Relaxed point defects in CaSe (Fm-3m)

Each is one defect in a periodic cell, named by the atoms that it adds and removes. Nearby atoms may have rearranged, and its site needn't be the most stable one. Unless it was free, the lattice is the bulk crystal's, which may come from another functional.

One interstitial He atom (Ca8HeSe8), relaxed in r2SCAN with the lattice free:
17
Lattice="-5.9664 0 5.9664 0 -5.9664 5.9664 11.9329 11.9329 -11.9329" pbc="T T T"
He 7.537 10.444 -7.455
Ca 6.043 5.972 -5.961
Se 9.033 5.972 -5.96
Se 6.007 8.914 -5.925
Ca 3.065 5.972 -2.983
Se 6.007 6.007 -3.019
Se 3.101 8.914 -3.019
Ca 0.069 0.013 0.013
Se 3.101 0.041 0.041
Se 0.076 2.982 0.006
Ca 3.065 2.983 0.006
Ca 0.077 -2.984 2.983
Ca -2.893 0.013 2.976
Se 0.076 0.006 2.983
Se -2.9 2.982 2.983
Ca 0.069 2.975 2.976
Ca -2.893 -2.991 5.98
